Relaxed crystal structures

Ba2Nb2O7 (P-1), relaxed in r2SCAN:
{"group": "P-1", "cell": {"a": 7.563, "b": 7.584, "c": 13.999, "alpha": 99.76, "beta": 94.2, "gamma": 92.12}, "sites": [["Ba", "2i", 0.0704, 0.3419, 0.3453], ["Ba", "2i", 0.2551, 0.7343, 0.1549], ["Ba", "2i", 0.3367, 0.3039, 0.6386], ["Ba", "2i", 0.3612, 0.8838, 0.8624], ["Nb", "2i", 0.1512, 0.8292, 0.4208], ["Nb", "2i", 0.1624, 0.1991, 0.0913], ["Nb", "2i", 0.2238, 0.4084, 0.8933], ["Nb", "2i", 0.4548, 0.8114, 0.6139], ["O", "2i", 0.0134, 0.3269, 0.5446], ["O", "2i", 0.0086, 0.8818, 0.8402], ["O", "2i", 0.0295, 0.9803, 0.3577], ["O", "2i", 0.0754, 0.2956, 0.9762], ["O", "2i", 0.0764, 0.4504, 0.7919], ["O", "2i", 0.2885, 0.6846, 0.3415], ["O", "2i", 0.3009, 0.3667, 0.1728], ["O", "2i", 0.3063, 0.6681, 0.6701], ["O", "2i", 0.3152, 0.9453, 0.5311], ["O", "2i", 0.3076, 0.0149, 0.0528], ["O", "2i", 0.3262, 0.617, 0.9605], ["O", "2i", 0.3794, 0.318, 0.4502], ["O", "2i", 0.3874, 0.2582, 0.8378], ["O", "2i", 0.4413, 0.0262, 0.286]]}
